Relaxed structures from a DFT study of these cases:
- a 2-atom Mo cluster on α-cristobalite SiO2(101) with 4.9 single silanols per nm²
- a single Mo adatom on α-cristobalite SiO2(101) with 4.9 single silanols per nm²
- a 3-atom Mo cluster on α-cristobalite SiO2(101) with 4.9 single silanols per nm²
- a 4-atom Mo cluster on α-cristobalite SiO2(101) with 4.9 single silanols per nm²
- a 5-atom Mo cluster on α-cristobalite SiO2(101) with 4.9 single silanols per nm²
- a 6-atom Mo cluster on α-cristobalite SiO2(101) with 4.9 single silanols per nm²

They can include metastable forms and reference structures, such as a clean host or a free molecule. Learned potentials proposed many of the starting structures, and made any amorphous part.

A slab (H16Mo6O64Si32), relaxed in r2SCAN+rVV10 with the first 40 atoms held:
118
Lattice="12.8567 0 0 -2.0524 12.6918 0 0 0 26.8" pbc="T T F"
H 7.08 2.814 2
H 3.353 5.987 2
H -0.375 9.16 2
H 8.755 12.333 2
H 1.73 0.184 2.474
H 10.859 3.357 2.474
H 7.132 6.53 2.474
H 3.405 9.703 2.474
O 5.86 1.102 3.332
O 2.133 4.275 3.332
O 11.262 7.448 3.332
O 7.535 10.621 3.332
Si 6.589 2.542 3.355
Si 2.862 5.715 3.355
Si -0.866 8.888 3.355
Si 8.264 12.061 3.355
Si 2.254 0.294 3.843
O 9.267 0.518 3.774
Si 11.383 3.467 3.843
O 5.539 3.691 3.774
Si 7.656 6.64 3.843
O 1.812 6.864 3.774
Si 3.929 9.813 3.843
O 10.941 10.037 3.774
O 0 2.816 3.898
O 9.129 5.989 3.898
O 5.402 9.162 3.898
O 1.675 12.335 3.898
Si 5.232 0.017 4.345
O 2.383 1.84 4.29
Si 1.505 3.19 4.345
O 11.512 5.013 4.29
Si 10.634 6.363 4.345
O 7.785 8.186 4.29
Si 6.907 9.536 4.345
O 4.058 11.359 4.29
O 7.806 2.578 4.414
O 4.078 5.75 4.414
O 0.351 8.923 4.414
O 9.48 12.096 4.414
Si 5.371 4.892 4.832
Si 1.651 8.066 4.845
Si 9.102 1.72 4.854
O 10.408 2.673 4.866
O 6.679 5.843 4.867
O 2.955 9.02 4.866
Si 10.78 11.236 4.858
O -0.774 12.191 4.865
O 5.182 0.672 5.833
O 1.582 3.842 5.803
O 6.952 10.163 5.83
O 10.723 6.963 5.851
O 5.123 4.277 6.3
O 1.462 7.482 6.339
O 8.884 1.168 6.356
O 10.604 10.647 6.355
O 0.292 2.106 7.292
Si 1.015 3.546 7.272
O 9.355 5.279 7.304
Si 10.14 6.688 7.327
O 5.627 8.478 7.338
Si 6.378 9.907 7.31
Si 4.654 0.46 7.354
O 1.897 11.687 7.388
O -0.08 4.708 7.584
Si 5.788 4.445 7.749
O 9.129 7.884 7.702
O 5.345 11.079 7.69
O 7.251 3.779 7.785
Si 2.068 7.654 7.828
O 10.982 0.704 7.873
Si 9.493 1.307 7.853
O 3.646 1.609 7.869
O 3.537 6.997 7.937
Si -1.691 10.82 7.869
O -0.21 10.19 8.014
O 5.945 5.999 8.171
O 5.94 0.491 8.339
O 9.596 2.851 8.337
O 2.219 3.722 8.331
Si 8.715 4.2 8.326
Si 5.062 7.348 8.337
O 2.179 9.205 8.252
O -1.583 12.369 8.286
Si 12.487 1.06 8.351
O 7.586 9.921 8.384
Si 1.311 10.568 8.395
O 11.302 6.635 8.475
Si -0.179 5.829 8.73
O 4.859 3.699 8.845
O 1.074 6.836 8.821
Si 8.886 9.051 8.802
Si 5.136 12.268 8.772
O 8.528 0.478 8.854
O 10.181 10.008 8.867
Si 3.429 2.79 9.04
O 12.508 1.697 9.831
O 8.655 4.792 9.84
O 5.237 7.895 9.867
O 1.363 11.108 9.933
H 8.652 5.745 9.978
O -0.073 5.036 10.191
O 8.607 8.351 10.246
O 4.722 11.633 10.216
H -0.618 4.241 10.304
H 2.239 11.329 10.277
H 0.338 1.271 10.419
H 4.92 7.214 10.508
H 7.678 8.326 10.501
H 5.193 10.846 10.501
H 0.014 12.484 10.828
Mo 2.067 4.451 10.972
O 1.694 0.635 11.121
Mo 4.844 4.161 11.107
Mo 2.782 2.248 11.385
Mo 3.748 5.614 12.507
Mo 4.492 2.993 13.055
Mo 2.349 4.011 13.355

A slab (H16Mo6O64Si32), relaxed in r2SCAN+rVV10 with the first 40 atoms held:
118
Lattice="12.8567 0 0 -2.0524 12.6918 0 0 0 26.8" pbc="T T F"
H 7.08 2.814 2
H 3.353 5.987 2
H -0.375 9.16 2
H 8.755 12.333 2
H 1.73 0.184 2.474
H 10.859 3.357 2.474
H 7.132 6.53 2.474
H 3.405 9.703 2.474
O 5.86 1.102 3.332
O 2.133 4.275 3.332
O 11.262 7.448 3.332
O 7.535 10.621 3.332
Si 6.589 2.542 3.355
Si 2.862 5.715 3.355
Si -0.866 8.888 3.355
Si 8.264 12.061 3.355
Si 2.254 0.294 3.843
O 9.267 0.518 3.774
Si 11.383 3.467 3.843
O 5.539 3.691 3.774
Si 7.656 6.64 3.843
O 1.812 6.864 3.774
Si 3.929 9.813 3.843
O 10.941 10.037 3.774
O 0 2.816 3.898
O 9.129 5.989 3.898
O 5.402 9.162 3.898
O 1.675 12.335 3.898
Si 5.232 0.017 4.345
O 2.383 1.84 4.29
Si 1.505 3.19 4.345
O 11.512 5.013 4.29
Si 10.634 6.363 4.345
O 7.785 8.186 4.29
Si 6.907 9.536 4.345
O 4.058 11.359 4.29
O 7.806 2.578 4.414
O 4.078 5.75 4.414
O 0.351 8.923 4.414
O 9.48 12.096 4.414
Si 5.375 4.89 4.846
Si 1.649 8.063 4.846
Si 10.785 11.241 4.836
Si 9.1 1.719 4.851
O 10.407 2.669 4.864
O 6.679 5.846 4.864
O 2.952 9.019 4.864
O -0.776 12.2 4.861
O 5.244 0.675 5.818
O 1.581 3.827 5.825
O 10.622 6.972 5.849
O 6.943 10.139 5.847
O 8.875 1.147 6.344
O 5.158 4.294 6.326
O 1.443 7.467 6.332
O 10.633 10.62 6.311
O 0.056 2.243 7.232
Si 4.659 0.418 7.296
Si 0.949 3.593 7.284
Si 10.06 6.715 7.342
O 5.552 8.458 7.305
Si 6.323 9.878 7.314
O 1.897 11.653 7.286
O 9.289 5.295 7.364
O -0.037 4.821 7.624
O 3.602 1.553 7.711
O 5.306 11.072 7.677
Si 5.708 4.445 7.837
Si 2.016 7.642 7.832
O 9.026 7.89 7.769
Si -1.668 10.895 7.805
O 10.915 0.652 7.938
Si 9.434 1.291 7.855
O 7.179 3.786 7.95
O 3.468 6.953 7.972
O -0.208 10.242 8.017
O -1.548 12.485 8.055
Si 12.431 1.087 8.241
O 5.865 6.005 8.247
O 2.195 9.206 8.194
O 9.561 2.836 8.313
Si 4.99 7.355 8.34
Si 1.335 10.557 8.321
O 5.868 0.44 8.362
O 2.073 3.51 8.432
Si 8.683 4.195 8.381
O 11.271 6.767 8.407
O 7.489 9.872 8.441
O 4.683 3.706 8.828
Si -0.261 5.922 8.782
Si 8.878 9.133 8.785
O 10.128 10.14 8.75
Si 5.09 12.242 8.78
O 8.458 0.482 8.853
Si 3.416 2.694 8.866
O 0.997 6.935 8.862
O -0.252 1.657 9.786
O 5.132 8.027 9.819
O 8.76 4.864 9.858
O 1.495 11.122 9.865
H -0.304 2.607 9.97
O -0.436 5.075 10.157
H 2.398 11.243 10.207
O 4.672 11.612 10.22
O 3.349 2.127 10.356
O 8.977 8.715 10.37
H 8.649 4.297 10.623
H 4.756 7.551 10.562
H 2.682 1.509 10.73
H 5.305 11.053 10.679
H 8.303 8.196 10.814
H -0.614 5.547 10.975
Mo -0.139 11.389 11.442
Mo 0.097 0.146 11.452
Mo 10.453 10.247 11.508
Mo 9.698 11.286 13.286
Mo -0.633 10.42 13.496
Mo -1.203 12.64 13.684

A slab (H16Mo6O64Si32), relaxed in r2SCAN+rVV10 with the first 40 atoms held:
118
Lattice="12.8567 0 0 -2.0524 12.6918 0 0 0 26.8" pbc="T T F"
H 7.08 2.814 2
H 3.353 5.987 2
H -0.375 9.16 2
H 8.755 12.333 2
H 1.73 0.184 2.474
H 10.859 3.357 2.474
H 7.132 6.53 2.474
H 3.405 9.703 2.474
O 5.86 1.102 3.332
O 2.133 4.275 3.332
O 11.262 7.448 3.332
O 7.535 10.621 3.332
Si 6.589 2.542 3.355
Si 2.862 5.715 3.355
Si -0.866 8.888 3.355
Si 8.264 12.061 3.355
Si 2.254 0.294 3.843
O 9.267 0.518 3.774
Si 11.383 3.467 3.843
O 5.539 3.691 3.774
Si 7.656 6.64 3.843
O 1.812 6.864 3.774
Si 3.929 9.813 3.843
O 10.941 10.037 3.774
O 0 2.816 3.898
O 9.129 5.989 3.898
O 5.402 9.162 3.898
O 1.675 12.335 3.898
Si 5.232 0.017 4.345
O 2.383 1.84 4.29
Si 1.505 3.19 4.345
O 11.512 5.013 4.29
Si 10.634 6.363 4.345
O 7.785 8.186 4.29
Si 6.907 9.536 4.345
O 4.058 11.359 4.29
O 7.806 2.578 4.414
O 4.078 5.75 4.414
O 0.351 8.923 4.414
O 9.48 12.096 4.414
Si 9.102 1.716 4.844
O 10.406 2.672 4.867
Si 5.378 4.89 4.853
O 6.68 5.846 4.866
Si 1.644 8.066 4.857
O 2.955 9.012 4.865
Si 10.778 11.239 4.85
O -0.774 12.194 4.864
O 5.267 0.632 5.838
O 1.544 3.814 5.834
O 10.651 7.035 5.811
O 6.985 10.169 5.825
O 8.883 1.108 6.322
O 10.562 10.68 6.345
O 5.208 4.3 6.352
O 1.398 7.521 6.359
O 5.435 8.602 7.233
Si 4.666 0.387 7.312
O 0.18 2.15 7.331
Si 0.951 3.571 7.311
O 9.35 5.335 7.281
Si 10.054 6.795 7.285
Si 6.334 9.95 7.277
O 1.819 11.671 7.33
O 5.356 11.191 7.591
O 3.65 1.599 7.659
O -0.077 4.76 7.667
O 8.996 7.938 7.678
Si 9.464 1.297 7.817
Si 5.778 4.577 7.846
O 10.929 0.635 7.938
Si 1.936 7.683 7.88
Si 11.099 10.836 7.863
O 7.252 3.939 8.012
O 3.411 7.031 7.958
O -0.284 10.193 7.98
O 5.835 6.167 8.102
O 9.636 2.868 8.151
Si 8.804 4.229 8.312
Si 4.92 7.479 8.266
O 2.079 9.228 8.331
O -1.603 12.392 8.305
O 5.85 0.429 8.415
Si 12.434 1.058 8.357
O 2.157 3.609 8.395
O 11.258 6.824 8.355
O 7.453 9.873 8.431
Si 1.224 10.601 8.402
Si 3.459 2.737 8.784
O 4.777 3.734 8.845
Si -0.336 5.916 8.773
Si 8.804 9.062 8.848
O 10.06 10.086 8.832
Si 5.131 12.273 8.766
O 8.446 0.59 8.85
O 0.962 6.868 8.88
O 12.508 1.77 9.821
O 5.049 8.121 9.793
O 9.048 4.763 9.86
H 4.992 9.085 9.903
O 1.351 11.184 9.905
H 9.972 4.948 10.118
O 4.956 11.393 10.122
H 1.152 12.11 10.08
O 3.339 1.982 10.211
O -0.799 5.224 10.177
O 8.734 8.458 10.326
H -0.337 4.428 10.457
H 12.338 1.231 10.596
H 8.077 7.794 10.634
H 4.629 11.811 10.922
H 3.4 2.512 11.034
Mo 5.465 4.12 11.032
Mo 7.454 4.93 11.435
Mo 5.506 6.71 11.544
Mo 4.348 5.223 12.93
Mo 6.845 6.305 13.427
Mo 6.222 4.135 13.697

A slab (H16Mo6O64Si32), relaxed in r2SCAN+rVV10 with the first 40 atoms held:
118
Lattice="12.8567 0 0 -2.0524 12.6918 0 0 0 26.8" pbc="T T F"
H 7.08 2.814 2
H 3.353 5.987 2
H -0.375 9.16 2
H 8.755 12.333 2
H 1.73 0.184 2.474
H 10.859 3.357 2.474
H 7.132 6.53 2.474
H 3.405 9.703 2.474
O 5.86 1.102 3.332
O 2.133 4.275 3.332
O 11.262 7.448 3.332
O 7.535 10.621 3.332
Si 6.589 2.542 3.355
Si 2.862 5.715 3.355
Si -0.866 8.888 3.355
Si 8.264 12.061 3.355
Si 2.254 0.294 3.843
O 9.267 0.518 3.774
Si 11.383 3.467 3.843
O 5.539 3.691 3.774
Si 7.656 6.64 3.843
O 1.812 6.864 3.774
Si 3.929 9.813 3.843
O 10.941 10.037 3.774
O 0 2.816 3.898
O 9.129 5.989 3.898
O 5.402 9.162 3.898
O 1.675 12.335 3.898
Si 5.232 0.017 4.345
O 2.383 1.84 4.29
Si 1.505 3.19 4.345
O 11.512 5.013 4.29
Si 10.634 6.363 4.345
O 7.785 8.186 4.29
Si 6.907 9.536 4.345
O 4.058 11.359 4.29
O 7.806 2.578 4.414
O 4.078 5.75 4.414
O 0.351 8.923 4.414
O 9.48 12.096 4.414
Si 9.104 1.719 4.847
Si 5.381 4.89 4.842
Si 10.777 11.237 4.846
O 10.408 2.673 4.865
O 6.678 5.851 4.862
Si 1.647 8.065 4.853
O 2.953 9.017 4.864
O -0.775 12.192 4.865
O 5.223 0.628 5.846
O 1.538 3.804 5.84
O 10.652 7.04 5.81
O 6.972 10.167 5.83
O 8.903 1.138 6.34
O 5.218 4.257 6.314
O 10.556 10.644 6.325
O 1.437 7.496 6.351
O 9.346 5.315 7.236
Si 4.654 0.374 7.335
O 0.151 2.12 7.3
Si 0.912 3.545 7.302
Si 10.051 6.774 7.28
O 5.433 8.607 7.255
Si 6.341 9.948 7.294
O 1.832 11.645 7.361
O 5.372 11.19 7.633
O 3.61 1.55 7.741
O -0.109 4.735 7.664
O 8.993 7.906 7.702
Si 9.467 1.325 7.844
Si 5.789 4.538 7.806
Si 11.101 10.8 7.837
Si 1.977 7.643 7.87
O 10.917 0.632 7.994
O 7.255 3.89 7.983
O 5.905 6.133 8.005
O 3.457 7.011 7.989
O -0.283 10.143 7.951
O 9.654 2.889 8.209
O -1.599 12.36 8.246
Si 12.444 1.024 8.343
Si 8.788 4.242 8.3
Si 4.988 7.424 8.25
O 2.092 9.19 8.328
O 5.858 0.438 8.405
O 2.088 3.552 8.419
O 11.255 6.795 8.354
O 7.471 9.859 8.438
Si 1.22 10.553 8.383
Si 3.462 2.788 8.758
O 4.729 3.782 8.767
Si -0.33 5.901 8.77
O 10.077 10.059 8.825
Si 5.136 12.294 8.787
O 8.441 0.621 8.868
O 0.985 6.833 8.854
Si 8.814 9.041 8.864
O -0.245 1.705 9.818
O 8.97 4.885 9.812
O 5.256 7.937 9.8
O 1.293 11.235 9.855
H 5.101 8.863 10.035
H 9.882 5.01 10.131
O -0.764 5.26 10.201
O 4.953 11.462 10.17
O 3.511 2.352 10.343
O 8.765 8.47 10.353
H 12.222 1.245 10.565
H -0.189 4.605 10.608
H 1.156 10.677 10.623
H 8.138 7.818 10.742
H 2.844 1.796 10.753
H 4.735 11.947 10.97
Mo 7.364 5.013 11.426
Mo 4.945 3.85 11.451
Mo 5.663 6.425 11.458
Mo 6.496 3.49 13.164
Mo 4.352 5.255 13.204
Mo 6.499 5.657 13.904

A slab (H16Mo6O64Si32), relaxed in r2SCAN+rVV10 with the first 40 atoms held:
118
Lattice="12.8567 0 0 -2.0524 12.6918 0 0 0 26.8" pbc="T T F"
H 7.08 2.814 2
H 3.353 5.987 2
H -0.375 9.16 2
H 8.755 12.333 2
H 1.73 0.184 2.474
H 10.859 3.357 2.474
H 7.132 6.53 2.474
H 3.405 9.703 2.474
O 5.86 1.102 3.332
O 2.133 4.275 3.332
O 11.262 7.448 3.332
O 7.535 10.621 3.332
Si 6.589 2.542 3.355
Si 2.862 5.715 3.355
Si -0.866 8.888 3.355
Si 8.264 12.061 3.355
Si 2.254 0.294 3.843
O 9.267 0.518 3.774
Si 11.383 3.467 3.843
O 5.539 3.691 3.774
Si 7.656 6.64 3.843
O 1.812 6.864 3.774
Si 3.929 9.813 3.843
O 10.941 10.037 3.774
O 0 2.816 3.898
O 9.129 5.989 3.898
O 5.402 9.162 3.898
O 1.675 12.335 3.898
Si 5.232 0.017 4.345
O 2.383 1.84 4.29
Si 1.505 3.19 4.345
O 11.512 5.013 4.29
Si 10.634 6.363 4.345
O 7.785 8.186 4.29
Si 6.907 9.536 4.345
O 4.058 11.359 4.29
O 7.806 2.578 4.414
O 4.078 5.75 4.414
O 0.351 8.923 4.414
O 9.48 12.096 4.414
Si 5.375 4.891 4.847
Si 1.649 8.064 4.846
Si 10.785 11.24 4.838
Si 9.1 1.719 4.853
O 10.408 2.67 4.865
O 6.679 5.846 4.865
O 2.953 9.018 4.865
O -0.776 12.2 4.862
O 5.246 0.683 5.815
O 1.575 3.821 5.829
O 10.624 6.971 5.848
O 6.947 10.141 5.845
O 8.878 1.149 6.349
O 5.156 4.3 6.328
O 1.44 7.471 6.333
O 10.634 10.613 6.311
O 0.036 2.255 7.248
Si 4.653 0.423 7.29
Si 0.94 3.599 7.289
Si 10.058 6.715 7.34
O 5.552 8.459 7.297
Si 6.323 9.879 7.309
O 1.89 11.659 7.265
O 9.286 5.295 7.36
O -0.035 4.836 7.625
O 3.597 1.559 7.707
O 5.303 11.073 7.667
Si 5.702 4.451 7.842
Si 2.013 7.652 7.833
O 9.021 7.891 7.758
Si -1.669 10.897 7.804
Si 9.427 1.291 7.865
O 10.907 0.653 7.958
O 7.174 3.795 7.955
O 3.464 6.959 7.97
O -0.206 10.247 8.017
O -1.552 12.489 8.035
O 2.197 9.217 8.189
Si 12.427 1.086 8.25
O 9.549 2.838 8.323
O 5.857 6.01 8.255
Si 4.985 7.363 8.339
Si 1.337 10.569 8.313
O 5.862 0.443 8.357
O 2.065 3.51 8.437
Si 8.678 4.201 8.384
O 11.265 6.771 8.41
O 7.489 9.874 8.436
O 4.675 3.71 8.828
Si -0.262 5.933 8.787
Si 8.877 9.131 8.778
O 10.124 10.145 8.751
Si 5.078 12.236 8.775
O 8.443 0.48 8.856
Si 3.41 2.695 8.866
O 0.992 6.951 8.864
O -0.236 1.631 9.801
O 5.123 8.048 9.813
O 1.519 11.154 9.848
O 8.758 4.88 9.858
H -0.268 2.58 9.996
O -0.432 5.089 10.164
H 2.43 11.262 10.176
O 4.645 11.589 10.204
O 3.347 2.125 10.356
O 8.979 8.707 10.359
H 8.684 4.31 10.626
H 4.766 7.566 10.563
H 5.228 10.938 10.606
H 2.681 1.508 10.734
H 8.404 8.064 10.778
H -0.576 5.568 10.985
Mo -0.095 11.412 11.438
Mo 0.108 0.104 11.457
Mo 10.456 10.237 11.478
Mo 9.696 11.245 13.289
Mo -0.627 10.296 13.396
Mo -1.212 12.512 13.727

A slab (H16Mo6O64Si32), relaxed in PBEsol with the first 40 atoms held:
118
Lattice="12.8567 0 0 -2.0524 12.6918 0 0 0 26.8" pbc="T T F"
H 7.08 2.814 2
H 3.353 5.987 2
H -0.375 9.16 2
H 8.755 12.333 2
H 1.73 0.184 2.474
H 10.859 3.357 2.474
H 7.132 6.53 2.474
H 3.405 9.703 2.474
O 5.86 1.102 3.332
O 2.133 4.275 3.332
O 11.262 7.448 3.332
O 7.535 10.621 3.332
Si 6.589 2.542 3.355
Si 2.862 5.715 3.355
Si -0.866 8.888 3.355
Si 8.264 12.061 3.355
Si 2.254 0.294 3.843
O 9.267 0.518 3.774
Si 11.383 3.467 3.843
O 5.539 3.691 3.774
Si 7.656 6.64 3.843
O 1.812 6.864 3.774
Si 3.929 9.813 3.843
O 10.941 10.037 3.774
O 0 2.816 3.898
O 9.129 5.989 3.898
O 5.402 9.162 3.898
O 1.675 12.335 3.898
Si 5.232 0.017 4.345
O 2.383 1.84 4.29
Si 1.505 3.19 4.345
O 11.512 5.013 4.29
Si 10.634 6.363 4.345
O 7.785 8.186 4.29
Si 6.907 9.536 4.345
O 4.058 11.359 4.29
O 7.806 2.578 4.414
O 4.078 5.75 4.414
O 0.351 8.923 4.414
O 9.48 12.096 4.414
Si 9.105 1.716 4.856
O 10.413 2.672 4.883
Si 5.38 4.889 4.868
O 6.687 5.847 4.881
Si 1.646 8.064 4.873
O 2.96 9.014 4.88
Si 10.78 11.238 4.864
O -0.767 12.195 4.88
O 1.552 3.804 5.846
O 10.648 7.04 5.818
O 7.004 10.157 5.835
O 5.259 0.62 5.855
O 8.877 1.116 6.346
O 5.21 4.313 6.381
O 1.398 7.533 6.391
O 10.559 10.699 6.374
O 5.39 8.622 7.248
Si 4.659 0.38 7.34
Si 0.96 3.565 7.331
O 9.363 5.33 7.308
Si 10.051 6.802 7.3
Si 6.329 9.948 7.284
O 0.176 2.145 7.363
O 1.791 11.67 7.367
O 5.368 11.22 7.56
O 3.657 1.61 7.698
O -0.079 4.761 7.669
O 8.982 7.943 7.694
Si 9.453 1.299 7.851
Si 5.787 4.609 7.881
Si 1.92 7.687 7.929
Si 11.076 10.848 7.91
O 10.919 0.625 7.98
O 7.258 3.946 8.043
O 3.397 7.029 8.029
O -0.309 10.189 8.046
O 5.85 6.209 8.12
O 9.641 2.868 8.209
Si 4.907 7.507 8.317
Si 12.42 1.071 8.411
O 2.16 3.618 8.43
Si 8.811 4.24 8.363
O 11.264 6.856 8.37
O 2.058 9.232 8.405
O -1.613 12.4 8.385
O 5.839 0.415 8.46
O 7.424 9.867 8.469
Si 1.202 10.613 8.465
Si 3.468 2.747 8.835
Si -0.355 5.907 8.789
Si 5.131 12.253 8.779
O 8.437 0.589 8.899
O 4.787 3.76 8.893
O 0.949 6.857 8.936
Si 8.782 9.051 8.889
O 10.029 10.096 8.878
O 5.042 8.192 9.835
O 12.479 1.814 9.871
O 9.085 4.78 9.912
H 5.037 9.177 9.917
O 1.34 11.213 9.97
H 10.035 4.971 10.14
O 4.967 11.312 10.11
H 1.163 12.16 10.119
O 11.983 5.175 10.17
O 3.35 2.01 10.281
H -0.485 4.3 10.361
O 8.712 8.444 10.372
H 12.336 1.266 10.658
H 8.045 7.762 10.683
H 4.548 11.683 10.902
Mo 5.505 4.19 11.027
H 3.522 2.569 11.091
Mo 7.492 5.003 11.437
Mo 5.537 6.788 11.534
Mo 4.385 5.303 12.908
Mo 6.868 6.38 13.413
Mo 6.25 4.215 13.683

A slab (H16Mo6O64Si32), relaxed in rev-vdW-DF2 with the first 40 atoms held:
118
Lattice="12.8567 0 0 -2.0524 12.6918 0 0 0 26.8" pbc="T T F"
H 7.08 2.814 2
H 3.353 5.987 2
H -0.375 9.16 2
H 8.755 12.333 2
H 1.73 0.184 2.474
H 10.859 3.357 2.474
H 7.132 6.53 2.474
H 3.405 9.703 2.474
O 5.86 1.102 3.332
O 2.133 4.275 3.332
O 11.262 7.448 3.332
O 7.535 10.621 3.332
Si 6.589 2.542 3.355
Si 2.862 5.715 3.355
Si -0.866 8.888 3.355
Si 8.264 12.061 3.355
Si 2.254 0.294 3.843
O 9.267 0.518 3.774
Si 11.383 3.467 3.843
O 5.539 3.691 3.774
Si 7.656 6.64 3.843
O 1.812 6.864 3.774
Si 3.929 9.813 3.843
O 10.941 10.037 3.774
O 0 2.816 3.898
O 9.129 5.989 3.898
O 5.402 9.162 3.898
O 1.675 12.335 3.898
Si 5.232 0.017 4.345
O 2.383 1.84 4.29
Si 1.505 3.19 4.345
O 11.512 5.013 4.29
Si 10.634 6.363 4.345
O 7.785 8.186 4.29
Si 6.907 9.536 4.345
O 4.058 11.359 4.29
O 7.806 2.578 4.414
O 4.078 5.75 4.414
O 0.351 8.923 4.414
O 9.48 12.096 4.414
Si 9.103 1.713 4.862
O 10.415 2.673 4.893
Si 5.379 4.886 4.872
O 6.689 5.846 4.892
Si 1.644 8.062 4.876
O 2.962 9.013 4.891
Si 10.779 11.235 4.869
O -0.766 12.194 4.891
O 5.269 0.637 5.85
O 1.547 3.82 5.845
O 10.649 7.04 5.823
O 6.99 10.174 5.836
O 8.872 1.096 6.347
O 5.198 4.291 6.382
O 1.387 7.509 6.387
O 10.551 10.669 6.371
O 5.434 8.583 7.247
Si 4.661 0.385 7.331
O 0.183 2.133 7.349
Si 0.946 3.57 7.327
O 9.353 5.318 7.304
Si 10.045 6.794 7.305
Si 6.33 9.946 7.294
O 1.824 11.653 7.352
O 5.33 11.186 7.603
O 3.626 1.596 7.676
O -0.106 4.754 7.679
O 8.967 7.932 7.701
Si 9.471 1.274 7.849
Si 5.785 4.558 7.884
Si 1.942 7.66 7.915
Si 11.104 10.815 7.898
O 10.938 0.589 7.959
O 7.26 3.892 8.043
O 3.419 6.985 7.981
O -0.276 10.149 8.003
O 9.671 2.849 8.195
O 5.871 6.156 8.156
Si 4.927 7.464 8.304
Si 12.443 1.039 8.393
O 2.149 3.628 8.431
Si 8.815 4.21 8.352
O 11.253 6.846 8.389
O 2.108 9.21 8.383
Si 1.232 10.583 8.442
O -1.571 12.376 8.354
O 5.843 0.447 8.453
O 7.442 9.889 8.471
Si 3.443 2.727 8.825
Si -0.352 5.907 8.807
Si 5.119 12.261 8.802
O 8.453 0.571 8.902
O 4.781 3.718 8.902
O 0.966 6.846 8.934
Si 8.79 9.053 8.894
O 10.064 10.071 8.885
O 5.036 8.128 9.835
O 12.499 1.768 9.864
O 9.055 4.752 9.91
H 4.966 9.105 9.941
O 1.346 11.175 9.955
H 1.133 12.11 10.124
H 9.993 4.937 10.167
O -0.839 5.198 10.211
O 4.931 11.357 10.156
O 3.302 1.954 10.255
O 8.714 8.443 10.381
H -0.396 4.369 10.467
H 12.349 1.216 10.646
H 8.047 7.768 10.687
H 4.586 11.772 10.963
H 3.401 2.493 11.085
Mo 5.475 4.114 11.089
Mo 7.468 4.932 11.497
Mo 5.499 6.723 11.6
Mo 4.34 5.228 12.985
Mo 6.843 6.321 13.489
Mo 6.219 4.146 13.774
